Relaxed structures: P42/mmc PtS(112) on P21/c TaON(100)

2 cells of PtS(112) on 3 of TaON(100), with [1-10] along [010]; the film is strained by +2.3% and −1.1% in the plane and −0.6% along its normal. The learned potential PET-MAD placed the film on the substrate, for up to three pairs of terminations. DFT then relaxed up to 6 Å on each side of the interface, with the rest of the substrate held and the rest of the film rigid, and the same atoms of each slab alone.

The interface (48 N, 48 O, 48 Pt, 48 S and 48 Ta atoms), relaxed in r2SCAN+rVV10:
240
Lattice="5.0313 0 0 0 15.5217 0 0 0 56" pbc="T T F"
O 1.169 0.209 7.062
O 1.349 2.797 7.062
O 1.169 5.383 7.062
O 1.349 7.971 7.062
O 1.169 10.557 7.062
O 1.349 13.145 7.062
Ta 2.157 1.401 8.204
Ta 0.357 3.987 8.207
Ta 2.157 6.575 8.204
Ta 0.357 9.161 8.207
Ta 2.157 11.749 8.204
Ta 0.357 14.335 8.207
N 3.767 0.172 8.795
N 3.779 2.757 8.797
N 3.767 5.346 8.795
N 3.779 7.931 8.797
N 3.767 10.519 8.795
N 3.779 13.105 8.797
N 1.295 0.059 9.549
N 1.22 2.645 9.55
N 1.295 5.233 9.549
N 1.22 7.819 9.55
N 1.295 10.406 9.549
N 1.22 12.993 9.55
Ta 4.754 1.399 10.164
Ta 2.793 3.986 10.162
Ta 4.754 6.573 10.164
Ta 2.793 9.16 10.162
Ta 4.754 11.747 10.164
Ta 2.793 14.334 10.162
O 3.395 2.288 11.29
O 4.152 4.876 11.289
O 3.395 7.462 11.29
O 4.152 10.049 11.289
O 3.395 12.636 11.29
O 4.152 15.223 11.289
O 0.858 1.373 11.943
O 1.659 3.96 11.941
O 0.858 6.547 11.943
O 1.659 9.134 11.941
O 0.858 11.721 11.943
O 1.659 14.308 11.941
Ta 2.291 2.242 13.046
Ta 0.225 4.829 13.046
Ta 2.291 7.416 13.046
Ta 0.225 10.003 13.046
Ta 2.291 12.59 13.046
Ta 0.225 15.177 13.046
N 3.742 0.995 13.777
N 3.805 3.582 13.777
N 3.742 6.169 13.777
N 3.805 8.756 13.777
N 3.742 11.343 13.777
N 3.805 13.93 13.777
N 1.29 0.886 14.337
N 1.226 3.473 14.337
N 1.29 6.06 14.337
N 1.226 8.647 14.337
N 1.29 11.234 14.337
N 1.226 13.821 14.337
Ta 4.807 2.226 15.068
Ta 2.74 4.813 15.068
Ta 4.807 7.4 15.068
Ta 2.74 9.987 15.068
Ta 4.807 12.574 15.068
Ta 2.74 15.161 15.068
O 4.168 0.496 16.192
O 3.379 3.083 16.192
O 4.168 5.67 16.192
O 3.379 8.257 16.192
O 4.168 10.844 16.192
O 3.379 13.431 16.192
O 0.864 2.208 16.81
O 1.652 4.795 16.81
O 0.864 7.382 16.81
O 1.652 9.969 16.81
O 0.864 12.556 16.81
O 1.652 15.143 16.81
Ta 0.225 0.478 17.934
Ta 2.291 3.065 17.934
Ta 0.225 5.652 17.934
Ta 2.291 8.239 17.934
Ta 0.225 10.826 17.934
Ta 2.291 13.413 17.934
N 3.742 1.818 18.665
N 3.805 4.405 18.665
N 3.742 6.992 18.665
N 3.805 9.579 18.665
N 3.742 12.166 18.665
N 3.805 14.753 18.665
N 1.29 1.709 19.225
N 1.226 4.296 19.225
N 1.29 6.883 19.225
N 1.226 9.47 19.225
N 1.29 12.057 19.225
N 1.226 14.644 19.225
Ta 2.74 0.463 19.956
Ta 4.807 3.049 19.956
Ta 2.74 5.636 19.956
Ta 4.807 8.223 19.956
Ta 2.74 10.81 19.956
Ta 4.807 13.397 19.956
O 4.169 1.33 21.091
O 3.375 3.905 21.082
O 4.177 6.5 21.07
O 3.372 9.076 21.071
O 4.185 11.658 21.053
O 3.372 14.271 21.069
O 1.636 0.444 21.725
O 0.874 3.024 21.733
O 1.643 5.61 21.705
O 0.879 8.203 21.709
O 1.654 10.789 21.711
O 0.871 13.378 21.695
Ta 2.255 3.892 22.849
Ta 0.261 6.494 22.819
Ta 2.271 9.071 22.829
Ta 0.241 11.649 22.801
Ta 2.253 14.263 22.816
Ta 0.268 1.327 22.877
N 3.795 5.258 23.442
N 3.814 10.388 23.45
N 3.721 12.979 23.378
N 3.814 0.061 23.513
N 3.747 2.647 23.529
N 3.764 7.839 23.488
N 1.28 2.564 24.234
N 1.219 5.176 24.162
N 1.29 7.757 24.192
N 1.243 10.32 24.186
N 1.227 12.903 24.155
N 1.288 15.49 24.227
Ta 2.81 11.704 24.722
Ta 4.681 3.984 24.823
Ta 2.837 6.52 24.795
Ta 4.746 9.102 24.803
Ta 4.713 14.226 24.766
Ta 2.84 1.313 24.884
O 3.432 5.021 25.849
O 3.625 12.96 25.845
O 4.087 7.57 25.947
O 3.729 10.352 25.93
O 3.808 2.591 25.991
O 3.971 15.479 26.021
S 0.171 5.018 27.918
S 2.478 1.186 28.02
Pt 4.042 2.915 28.039
Pt 3.69 6.947 27.999
S 2.506 8.92 28.047
Pt 4.039 10.666 28.024
S 0.12 12.814 27.997
Pt 3.663 14.745 28.07
Pt 1.309 4.657 29.937
S 2.612 6.581 29.927
Pt 1.28 0.796 29.978
S 0.009 2.755 30.009
Pt 1.349 8.545 30.001
S 0.032 10.495 29.998
Pt 1.279 12.435 29.971
S 2.568 14.363 29.964
Pt 3.828 6.15 31.846
S 0.04 0.35 31.873
Pt 3.795 2.294 31.882
S 2.523 4.232 31.867
S 0.049 8.097 31.864
Pt 3.793 10.035 31.867
S 2.533 11.986 31.873
Pt 3.812 13.924 31.86
S 2.545 1.84 33.774
Pt 1.278 3.781 33.774
S 0.014 5.722 33.775
Pt 1.282 7.661 33.774
S 2.545 9.601 33.774
Pt 1.278 11.542 33.774
S 0.014 13.483 33.775
Pt 1.282 15.422 33.774
Pt 3.797 1.422 35.679
S 0.029 3.362 35.68
Pt 3.794 5.302 35.679
S 2.53 7.243 35.68
Pt 3.797 9.183 35.679
S 0.029 11.123 35.68
Pt 3.794 13.063 35.679
S 2.53 15.004 35.68
S 0.014 1.004 37.585
Pt 1.282 2.943 37.584
S 2.545 4.883 37.585
Pt 1.278 6.824 37.584
S 0.014 8.765 37.585
Pt 1.282 10.704 37.584
S 2.545 12.644 37.585
Pt 1.278 14.585 37.584
Pt 3.794 0.585 39.489
S 2.53 2.526 39.49
Pt 3.797 4.465 39.49
S 0.029 6.405 39.49
Pt 3.794 8.346 39.489
S 2.53 10.287 39.49
Pt 3.797 12.226 39.49
S 0.029 14.166 39.49
S 2.545 0.166 41.395
Pt 1.278 2.106 41.394
S 0.014 4.048 41.395
Pt 1.282 5.987 41.395
S 2.545 7.927 41.395
Pt 1.278 9.867 41.394
S 0.014 11.808 41.395
Pt 1.282 13.747 41.395
S 0.029 1.688 43.3
Pt 3.794 3.628 43.3
S 2.53 5.569 43.301
Pt 3.797 7.508 43.3
S 0.029 9.448 43.3
Pt 3.794 11.389 43.3
S 2.53 13.33 43.301
Pt 3.797 15.269 43.3
Pt 1.314 1.219 45.157
S 2.533 3.182 45.186
Pt 1.247 5.1 45.158
S 0.026 7.062 45.184
Pt 1.314 8.98 45.157
S 2.533 10.943 45.186
Pt 1.247 12.861 45.158
S 0.026 14.823 45.184
S 2.561 0.76 47.051
S 5.027 4.639 47.051
S 2.561 8.521 47.051
S 5.027 12.4 47.051
Pt 3.733 2.742 47.154
Pt 3.856 6.623 47.152
Pt 3.733 10.503 47.154
Pt 3.856 14.384 47.152
Pt 1.075 0.124 48.611
Pt 1.477 4.003 48.615
Pt 1.075 7.885 48.611
Pt 1.477 11.763 48.615
S 0.1 2.154 48.923
S 2.45 6.036 48.915
S 0.1 9.915 48.923
S 2.45 13.797 48.915

The strained slab of P42/mmc PtS(112) alone (48 Pt and 48 S atoms), relaxed in r2SCAN+rVV10:
96
Lattice="5.0313 0 0 0 15.5217 0 0 0 34.56" pbc="T T F"
S 2.616 1.341 6.873
S 5.001 5.221 6.874
S 2.616 9.101 6.873
S 5.001 12.982 6.874
Pt 3.647 3.334 7.163
Pt 3.969 7.215 7.162
Pt 3.647 11.095 7.163
Pt 3.969 14.976 7.162
Pt 1.234 0.783 8.663
Pt 1.352 4.663 8.663
Pt 1.234 8.544 8.663
Pt 1.352 12.424 8.663
S 0.061 2.77 8.753
S 2.525 6.65 8.752
S 0.061 10.53 8.752
S 2.525 14.411 8.752
S 0.029 0.36 10.628
S 2.558 4.241 10.628
S 0.029 8.121 10.628
S 2.558 12.002 10.628
Pt 3.856 2.329 10.653
Pt 3.763 6.209 10.653
Pt 3.856 10.09 10.653
Pt 3.763 13.97 10.653
S 2.558 1.852 12.517
Pt 1.292 3.792 12.516
S 0.028 5.734 12.518
Pt 1.295 7.673 12.517
S 2.558 9.613 12.517
Pt 1.292 11.553 12.516
S 0.028 13.494 12.518
Pt 1.295 15.433 12.517
Pt 3.811 1.433 14.422
S 0.042 3.373 14.422
Pt 3.808 5.314 14.422
S 2.543 7.255 14.423
Pt 3.811 9.194 14.422
S 0.042 11.134 14.422
Pt 3.808 13.075 14.422
S 2.543 15.016 14.423
S 0.028 1.016 16.328
Pt 1.295 2.955 16.327
S 2.558 4.895 16.328
Pt 1.292 6.836 16.327
S 0.028 8.777 16.328
Pt 1.295 10.716 16.327
S 2.558 12.656 16.328
Pt 1.292 14.597 16.327
Pt 3.808 0.597 18.232
S 2.543 2.538 18.233
Pt 3.811 4.477 18.232
S 0.042 6.417 18.233
Pt 3.808 8.357 18.232
S 2.543 10.298 18.233
Pt 3.811 12.237 18.232
S 0.042 14.178 18.233
S 2.558 0.177 20.138
Pt 1.292 2.118 20.137
S 0.028 4.059 20.138
Pt 1.295 5.998 20.138
S 2.558 7.938 20.138
Pt 1.292 9.879 20.137
S 0.028 11.82 20.138
Pt 1.295 13.759 20.138
S 0.042 1.699 22.043
Pt 3.808 3.64 22.042
S 2.543 5.581 22.043
Pt 3.811 7.52 22.043
S 0.042 9.46 22.043
Pt 3.808 11.401 22.042
S 2.543 13.342 22.043
Pt 3.811 15.281 22.043
Pt 1.327 1.23 23.899
S 2.547 3.194 23.929
Pt 1.261 5.112 23.901
S 0.039 7.074 23.927
Pt 1.327 8.991 23.899
S 2.547 10.955 23.929
Pt 1.261 12.873 23.901
S 0.039 14.835 23.927
S 2.575 0.771 25.794
S 0.009 4.651 25.794
S 2.575 8.532 25.794
S 0.009 12.412 25.794
Pt 3.746 2.754 25.896
Pt 3.87 6.635 25.895
Pt 3.746 10.514 25.896
Pt 3.87 14.396 25.895
Pt 1.088 0.136 27.354
Pt 1.491 4.014 27.358
Pt 1.088 7.897 27.354
Pt 1.491 11.775 27.358
S 0.114 2.166 27.666
S 2.463 6.047 27.658
S 0.114 9.926 27.666
S 2.463 13.808 27.658
